Relaxed structures from a DFT study of interstitial Cr at the 90° Shockley partial in Si (Fd-3m)

They can include metastable forms and reference structures, such as a clean host or a free molecule. Learned potentials proposed many of the starting structures, and made any amorphous part.

The defect in the dipole's cell (CrSi576, charge -2, net moment 2.1 μB), relaxed in r2SCAN:
577
Lattice="18.8433 -18.9121 -0.0004 21.0148 18.9121 -0.0003 0 0 15.3992" pbc="T T T"
Si 16.462 -12.984 0.031
Si 23.084 -12.993 0.04
Si 18.675 -12.198 0.03
Si 25.257 -12.159 0.039
Si 11.928 -9.852 0.021
Si 7.474 -6.655 0.04
Si 9.704 -5.784 0.039
Si 31.789 -2.839 0.021
Si 30.747 3.361 0.032
Si 30.724 5.781 0.023
Si 32.952 6.661 0.03
Si 26.254 9.057 0
Si 28.494 9.857 0.023
Si 15.164 12.177 0.019
Si 21.752 12.214 0.024
Si 17.34 13.006 0.022
Si 23.967 13.001 0.035
Si 21.009 -16.152 0.08
Si 16.564 -15.343 0.061
Si 9.695 -3.367 0.059
Si 5.068 -2.748 0.088
Si 37.99 -0.385 0.125
Si 35.371 2.766 0.065
Si 8.644 2.891 0.122
Si 4.342 3.567 0.087
Si 17.244 15.358 0.058
Si 23.871 15.361 0.067
Si 19.423 16.164 0.064
Si 31.606 -0.47 0.189
Si 4.737 -0.392 0.225
Si 2.485 0.402 0.152
Si 35.756 0.417 0.152
Si 9.098 0.611 0.502
Si 11.355 0.616 1.459
Si 15.744 -0.395 1.722
Si 26.41 -3.598 1.85
Si 13.146 -3.472 1.833
Si 15.444 -2.741 1.837
Si 22.362 -0.385 1.812
Si 18.001 0.394 1.787
Si 24.601 0.411 1.786
Si 18.282 2.744 1.836
Si 11.773 2.901 1.796
Si 13.987 3.593 1.819
Si 15.291 -9.839 1.923
Si 21.94 -9.849 1.923
Si 28.517 -9.799 1.881
Si 17.521 -9.054 1.918
Si 10.811 -9.027 1.947
Si 24.134 -9.043 1.919
Si 30.741 -6.796 1.901
Si 17.551 -6.692 1.885
Si 24.149 -6.702 1.888
Si 13.081 -5.853 1.882
Si 19.782 -5.901 1.883
Si 26.35 -5.93 1.878
Si 32.905 -5.946 1.938
Si 19.887 -3.543 1.853
Si 28.602 -2.866 1.869
Si 22.118 -2.737 1.853
Si 24.959 2.752 1.858
Si 27.262 3.491 1.864
Si 20.517 3.551 1.851
Si 14.052 5.932 1.855
Si 20.63 5.91 1.879
Si 27.331 5.867 1.899
Si 29.596 6.619 1.942
Si 16.257 6.706 1.874
Si 22.863 6.702 1.89
Si 9.686 6.796 1.871
Si 29.609 9.026 1.946
Si 16.278 9.051 1.905
Si 22.897 9.065 1.917
Si 11.904 9.801 1.882
Si 25.129 9.85 1.928
Si 18.475 9.857 1.913
Si 18.437 12.211 1.944
Si 17.698 -16.142 1.994
Si 19.894 -15.35 1.998
Si 13.094 -13.019 1.96
Si 19.786 -12.995 1.961
Si 15.319 -12.208 1.951
Si 21.983 -12.201 1.96
Si 10.824 -6.621 1.952
Si 6.318 -5.884 1.969
Si 32.816 -3.606 1.975
Si 6.247 -3.512 2.001
Si 34.97 -2.747 1.975
Si 8.466 -2.645 2.017
Si 29.103 -0.527 1.974
Si 31.963 2.661 1.987
Si 5.439 2.765 2.022
Si 34.183 3.523 1.982
Si 7.568 3.657 2.035
Si 7.508 5.988 1.97
Si 25.106 12.22 1.955
Si 20.636 13.005 1.953
Si 20.534 15.361 1.985
Si 22.732 16.153 1.998
Si 1.419 -0.398 2.072
Si 34.669 -0.389 2.077
Si 39.032 0.411 2.059
Si 32.396 0.324 2.218
Si 5.806 0.417 2.172
Si 8.084 -0.307 2.363
Si 12.382 -0.301 3.448
Si 14.672 0.402 3.626
Si 19.062 -0.399 3.726
Si 25.595 -0.399 3.723
Si 27.814 0.344 3.677
Si 21.304 0.411 3.744
Si 14.996 2.747 3.738
Si 10.773 3.753 3.745
Si 18.632 -9.844 3.847
Si 25.219 -9.828 3.848
Si 14.162 -9.052 3.844
Si 20.846 -9.052 3.844
Si 27.415 -9.053 3.809
Si 14.191 -6.67 3.811
Si 20.871 -6.695 3.813
Si 27.41 -6.735 3.8
Si 29.626 -6.053 3.803
Si 16.444 -5.903 3.805
Si 23.082 -5.893 3.81
Si 29.633 -3.752 3.77
Si 16.543 -3.54 3.769
Si 23.176 -3.539 3.783
Si 18.802 -2.752 3.775
Si 25.391 -2.753 3.772
Si 12.025 -2.644 3.751
Si 28.351 2.667 3.797
Si 21.599 2.761 3.778
Si 17.217 3.538 3.763
Si 23.86 3.552 3.786
Si 17.323 5.896 3.795
Si 23.967 5.914 3.814
Si 10.78 6.058 3.785
Si 12.999 6.736 3.787
Si 19.538 6.7 3.807
Si 26.221 6.683 3.827
Si 13.002 9.055 3.807
Si 19.569 9.059 3.834
Si 15.192 9.85 3.828
Si 21.785 9.852 3.845
Si 21.01 -16.153 3.93
Si 16.553 -15.35 3.911
Si 16.455 -12.991 3.881
Si 23.083 -12.995 3.89
Si 18.669 -12.204 3.88
Si 25.255 -12.161 3.889
Si 11.923 -9.857 3.871
Si 7.475 -6.656 3.889
Si 9.705 -5.784 3.888
Si 9.696 -3.367 3.908
Si 31.741 -2.841 3.91
Si 5.069 -2.749 3.937
Si 35.358 2.755 3.916
Si 30.707 3.358 3.887
Si 4.342 3.565 3.937
Si 30.707 5.779 3.876
Si 32.94 6.654 3.88
Si 26.253 9.061 3.852
Si 28.494 9.856 3.872
Si 15.156 12.189 3.859
Si 21.753 12.212 3.873
Si 17.334 13.009 3.869
Si 23.968 13 3.884
Si 17.225 15.361 3.898
Si 23.873 15.359 3.916
Si 19.408 16.163 3.91
Si 37.948 -0.391 3.981
Si 2.49 0.402 4.002
Si 35.692 0.399 4.015
Si 8.646 2.89 3.972
Si 31.169 -0.566 4.093
Si 4.742 -0.392 4.074
Si 9.102 0.611 4.35
Si 11.359 0.617 5.307
Si 28.987 -0.58 5.428
Si 15.743 -0.395 5.577
Si 17.998 0.394 5.647
Si 11.775 2.902 5.646
Si 28.517 -9.799 5.73
Si 30.73 -6.787 5.727
Si 17.55 -6.694 5.735
Si 24.153 -6.696 5.738
Si 13.08 -5.853 5.731
Si 19.781 -5.902 5.735
Si 26.356 -5.924 5.722
Si 26.418 -3.587 5.698
Si 13.145 -3.472 5.684
Si 19.886 -3.543 5.706
Si 28.626 -2.883 5.671
Si 15.444 -2.741 5.689
Si 22.117 -2.737 5.708
Si 22.354 -0.383 5.679
Si 24.589 0.413 5.667
Si 18.282 2.744 5.688
Si 24.95 2.755 5.714
Si 27.251 3.497 5.726
Si 13.988 3.593 5.671
Si 20.517 3.551 5.706
Si 14.053 5.932 5.708
Si 20.629 5.91 5.731
Si 16.257 6.707 5.721
Si 22.862 6.702 5.743
Si 9.687 6.797 5.721
Si 16.277 9.053 5.747
Si 11.901 9.809 5.728
Si 17.697 -16.143 5.84
Si 19.893 -15.35 5.846
Si 13.084 -13.028 5.808
Si 19.787 -12.995 5.81
Si 15.311 -12.215 5.8
Si 21.984 -12.2 5.809
Si 15.287 -9.843 5.773
Si 21.942 -9.846 5.773
Si 17.519 -9.057 5.768
Si 10.81 -9.026 5.797
Si 24.137 -9.039 5.769
Si 10.824 -6.621 5.802
Si 32.901 -5.954 5.785
Si 6.319 -5.885 5.818
Si 32.835 -3.615 5.823
Si 6.248 -3.513 5.85
Si 34.976 -2.75 5.832
Si 31.939 2.641 5.831
Si 34.165 3.51 5.828
Si 27.327 5.872 5.754
Si 7.508 5.988 5.819
Si 29.592 6.623 5.796
Si 29.607 9.029 5.798
Si 22.897 9.065 5.768
Si 18.474 9.857 5.761
Si 25.129 9.851 5.781
Si 18.437 12.211 5.788
Si 25.106 12.221 5.805
Si 20.636 13.004 5.8
Si 20.531 15.36 5.828
Si 22.73 16.151 5.843
Si 8.467 -2.646 5.866
Si 1.418 -0.399 5.915
Si 34.576 -0.405 5.936
Si 39.029 0.409 5.894
Si 5.441 2.765 5.871
Si 7.569 3.658 5.884
Si 32.248 0.274 6.017
Si 5.813 0.417 6.02
Si 8.089 -0.307 6.211
Si 12.38 -0.301 7.3
Si 27.991 0.307 7.407
Si 25.709 -0.389 7.544
Si 14.669 0.401 7.478
Si 27.417 -6.729 7.646
Si 29.634 -6.047 7.641
Si 29.635 -3.743 7.608
Si 16.544 -3.539 7.62
Si 23.192 -3.53 7.633
Si 18.802 -2.751 7.628
Si 25.412 -2.738 7.618
Si 12.025 -2.644 7.601
Si 19.066 -0.398 7.585
Si 21.312 0.411 7.612
Si 14.995 2.746 7.589
Si 28.381 2.652 7.632
Si 21.6 2.761 7.633
Si 17.216 3.54 7.614
Si 23.861 3.55 7.646
Si 10.773 3.753 7.595
Si 17.322 5.898 7.643
Si 10.779 6.059 7.635
Si 12.997 6.741 7.636
Si 16.456 -12.99 7.729
Si 23.085 -12.993 7.739
Si 18.671 -12.202 7.728
Si 25.257 -12.159 7.738
Si 11.925 -9.853 7.72
Si 18.635 -9.842 7.697
Si 25.223 -9.825 7.697
Si 14.164 -9.049 7.694
Si 20.849 -9.048 7.694
Si 27.418 -9.048 7.657
Si 7.475 -6.655 7.739
Si 14.192 -6.668 7.661
Si 20.877 -6.69 7.663
Si 16.445 -5.902 7.656
Si 23.09 -5.886 7.66
Si 9.704 -5.784 7.738
Si 30.724 3.369 7.735
Si 30.714 5.787 7.729
Si 23.967 5.913 7.669
Si 19.537 6.701 7.658
Si 26.221 6.682 7.682
Si 32.945 6.659 7.73
Si 12.998 9.063 7.655
Si 19.569 9.059 7.683
Si 26.252 9.061 7.705
Si 15.194 9.842 7.674
Si 21.785 9.852 7.695
Si 28.494 9.858 7.723
Si 15.161 12.176 7.7
Si 21.753 12.212 7.721
Si 17.337 13.005 7.716
Si 23.969 13 7.733
Si 17.242 15.357 7.745
Si 21.012 -16.152 7.776
Si 16.555 -15.35 7.757
Si 9.695 -3.367 7.758
Si 31.766 -2.876 7.776
Si 5.069 -2.749 7.785
Si 37.949 -0.391 7.81
Si 2.498 0.403 7.84
Si 35.691 0.399 7.828
Si 35.358 2.756 7.757
Si 8.645 2.891 7.822
Si 4.344 3.567 7.785
Si 23.872 15.359 7.763
Si 19.419 16.162 7.756
Si 4.746 -0.392 7.919
Si 31.299 -0.593 8.089
Si 9.099 0.612 8.203
Si 29.085 -0.595 9.234
Si 11.354 0.617 9.158
Si 15.741 -0.395 9.428
Si 26.438 -3.573 9.545
Si 13.145 -3.471 9.534
Si 28.656 -2.882 9.521
Si 15.443 -2.74 9.539
Si 22.414 -0.384 9.523
Si 17.996 0.396 9.499
Si 24.679 0.401 9.505
Si 18.281 2.746 9.539
Si 11.773 2.901 9.496
Si 13.986 3.594 9.52
Si 15.321 -12.206 9.649
Si 15.293 -9.836 9.622
Si 21.947 -9.841 9.622
Si 28.518 -9.797 9.579
Si 17.524 -9.052 9.617
Si 10.812 -9.024 9.647
Si 24.142 -9.033 9.617
Si 30.728 -6.773 9.578
Si 17.555 -6.69 9.585
Si 24.163 -6.688 9.587
Si 32.917 -5.984 9.634
Si 13.081 -5.852 9.582
Si 19.787 -5.898 9.584
Si 26.368 -5.913 9.568
Si 19.894 -3.539 9.555
Si 22.129 -2.733 9.556
Si 24.974 2.749 9.563
Si 27.277 3.479 9.569
Si 20.516 3.552 9.559
Si 14.052 5.933 9.555
Si 20.628 5.912 9.582
Si 27.338 5.86 9.6
Si 29.597 6.627 9.647
Si 16.256 6.706 9.57
Si 22.862 6.703 9.595
Si 9.687 6.798 9.571
Si 29.608 9.032 9.648
Si 16.278 9.051 9.596
Si 22.896 9.066 9.619
Si 11.899 9.82 9.578
Si 18.475 9.855 9.61
Si 25.129 9.85 9.632
Si 18.44 12.209 9.635
Si 20.638 13.004 9.648
Si 17.702 -16.14 9.685
Si 19.898 -15.347 9.693
Si 13.096 -13.015 9.657
Si 19.79 -12.991 9.658
Si 21.987 -12.196 9.658
Si 10.824 -6.619 9.652
Si 6.318 -5.884 9.669
Si 32.869 -3.658 9.671
Si 6.246 -3.512 9.7
Si 34.997 -2.76 9.679
Si 8.465 -2.645 9.716
Si 39.049 0.413 9.718
Si 31.97 2.659 9.679
Si 5.44 2.766 9.721
Si 34.188 3.526 9.676
Si 7.568 3.659 9.734
Si 7.508 5.99 9.669
Si 25.105 12.221 9.656
Si 20.537 15.359 9.677
Si 22.734 16.152 9.692
Si 1.43 -0.397 9.751
Si 34.67 -0.405 9.782
Si 32.404 0.318 9.907
Si 5.807 0.417 9.87
Si 8.084 -0.307 10.063
Si 12.375 -0.301 11.149
Si 28.113 0.296 11.293
Si 14.663 0.403 11.326
Si 19.083 -0.397 11.426
Si 25.789 -0.395 11.408
Si 21.337 0.408 11.446
Si 14.993 2.747 11.438
Si 10.772 3.753 11.445
Si 18.639 -9.837 11.546
Si 25.226 -9.82 11.547
Si 14.168 -9.045 11.543
Si 20.853 -9.045 11.543
Si 27.422 -9.039 11.506
Si 14.195 -6.665 11.51
Si 20.883 -6.686 11.512
Si 27.424 -6.717 11.496
Si 29.636 -6.013 11.493
Si 16.448 -5.899 11.505
Si 23.097 -5.882 11.509
Si 29.664 -3.699 11.475
Si 16.547 -3.537 11.469
Si 23.202 -3.525 11.481
Si 18.807 -2.748 11.475
Si 25.425 -2.735 11.468
Si 12.023 -2.644 11.45
Si 28.412 2.656 11.487
Si 21.609 2.76 11.48
Si 17.213 3.542 11.464
Si 23.873 3.545 11.491
Si 17.32 5.9 11.494
Si 23.972 5.909 11.516
Si 10.779 6.059 11.484
Si 12.996 6.741 11.484
Si 19.535 6.703 11.508
Si 26.228 6.672 11.529
Si 12.999 9.062 11.499
Si 19.568 9.061 11.534
Si 15.198 9.834 11.527
Si 21.783 9.854 11.545
Si 21.01 -16.151 11.627
Si 16.569 -15.341 11.606
Si 16.464 -12.982 11.578
Si 23.086 -12.991 11.589
Si 18.678 -12.197 11.578
Si 25.258 -12.155 11.588
Si 11.93 -9.847 11.57
Si 7.474 -6.655 11.59
Si 9.704 -5.784 11.589
Si 9.693 -3.368 11.609
Si 31.817 -2.886 11.604
Si 5.068 -2.748 11.635
Si 38.012 -0.387 11.648
Si 35.378 2.765 11.606
Si 30.744 3.381 11.582
Si 4.343 3.568 11.635
Si 30.725 5.795 11.577
Si 32.955 6.667 11.58
Si 26.255 9.055 11.553
Si 28.494 9.857 11.574
Si 15.171 12.166 11.555
Si 21.752 12.214 11.572
Si 17.345 13 11.565
Si 23.967 13.002 11.584
Si 17.25 15.35 11.599
Si 23.872 15.361 11.615
Si 19.428 16.16 11.607
Si 2.488 0.403 11.692
Si 35.787 0.416 11.656
Si 8.644 2.891 11.671
Si 4.739 -0.391 11.77
Si 31.443 -0.589 11.876
Si 9.096 0.611 12.053
Si 11.352 0.617 13.009
Si 29.31 -0.583 13.086
Si 15.742 -0.394 13.271
Si 17.998 0.396 13.336
Si 24.698 0.398 13.349
Si 11.772 2.901 13.346
Si 28.518 -9.795 13.427
Si 30.741 -6.778 13.41
Si 17.557 -6.687 13.434
Si 24.155 -6.698 13.439
Si 13.081 -5.852 13.431
Si 19.789 -5.896 13.432
Si 26.356 -5.923 13.419
Si 26.417 -3.59 13.401
Si 13.144 -3.471 13.383
Si 19.898 -3.537 13.402
Si 28.618 -2.886 13.38
Si 15.443 -2.74 13.386
Si 22.134 -2.733 13.403
Si 22.426 -0.384 13.364
Si 18.281 2.746 13.385
Si 24.981 2.746 13.412
Si 27.286 3.466 13.423
Si 13.985 3.594 13.369
Si 20.517 3.552 13.402
Si 14.051 5.934 13.405
Si 20.629 5.911 13.429
Si 27.342 5.851 13.449
Si 16.256 6.707 13.424
Si 22.862 6.703 13.44
Si 9.687 6.799 13.42
Si 11.902 9.814 13.424
Si 17.702 -16.139 13.54
Si 19.897 -15.348 13.545
Si 13.107 -13.003 13.507
Si 19.789 -12.992 13.509
Si 15.33 -12.198 13.5
Si 21.985 -12.199 13.509
Si 15.298 -9.831 13.472
Si 21.943 -9.846 13.473
Si 10.813 -9.025 13.498
Si 17.527 -9.048 13.467
Si 24.138 -9.039 13.468
Si 10.824 -6.62 13.502
Si 32.927 -5.984 13.487
Si 6.317 -5.884 13.519
Si 32.866 -3.659 13.52
Si 35.004 -2.761 13.53
Si 31.998 2.676 13.516
Si 34.207 3.543 13.526
Si 7.508 5.99 13.518
Si 29.6 6.624 13.495
Si 29.61 9.029 13.498
Si 16.278 9.052 13.453
Si 22.896 9.066 13.467
Si 25.129 9.85 13.478
Si 18.475 9.857 13.463
Si 18.439 12.21 13.492
Si 25.105 12.221 13.505
Si 20.638 13.005 13.501
Si 20.537 15.361 13.533
Si 22.734 16.154 13.546
Si 6.245 -3.511 13.551
Si 8.464 -2.645 13.567
Si 1.427 -0.396 13.612
Si 34.79 -0.395 13.597
Si 32.584 0.363 13.649
Si 39.045 0.414 13.59
Si 5.438 2.766 13.571
Si 7.567 3.659 13.583
Si 5.802 0.417 13.721
Si 8.081 -0.307 13.913
Si 12.379 -0.301 14.999
Si 14.668 0.402 15.174
Si 27.404 -6.728 15.349
Si 29.62 -3.827 15.34
Si 16.546 -3.538 15.317
Si 23.195 -3.528 15.333
Si 18.805 -2.75 15.321
Si 25.414 -2.736 15.324
Si 12.025 -2.644 15.3
Cr 29.557 -1.468 15.272
Si 19.073 -0.398 15.265
Si 25.733 -0.386 15.292
Si 27.999 0.321 15.283
Si 21.321 0.409 15.277
Si 14.994 2.747 15.287
Si 21.604 2.76 15.324
Si 17.215 3.54 15.312
Si 23.866 3.548 15.332
Si 10.772 3.753 15.295
Si 17.322 5.898 15.345
Si 10.779 6.059 15.334
Si 12.997 6.741 15.334
Si 18.637 -9.839 15.397
Si 25.221 -9.826 15.397
Si 27.42 -9.05 15.357
Si 14.167 -9.047 15.393
Si 20.85 -9.047 15.393
Si 14.193 -6.667 15.36
Si 20.878 -6.688 15.362
Si 29.646 -6.112 15.357
Si 16.447 -5.9 15.354
Si 23.091 -5.885 15.359
Si 28.405 2.646 15.354
Si 23.97 5.911 15.361
Si 19.537 6.701 15.357
Si 26.225 6.676 15.372
Si 13 9.063 15.351
Si 19.569 9.06 15.385
Si 15.196 9.842 15.383
Si 21.784 9.854 15.395
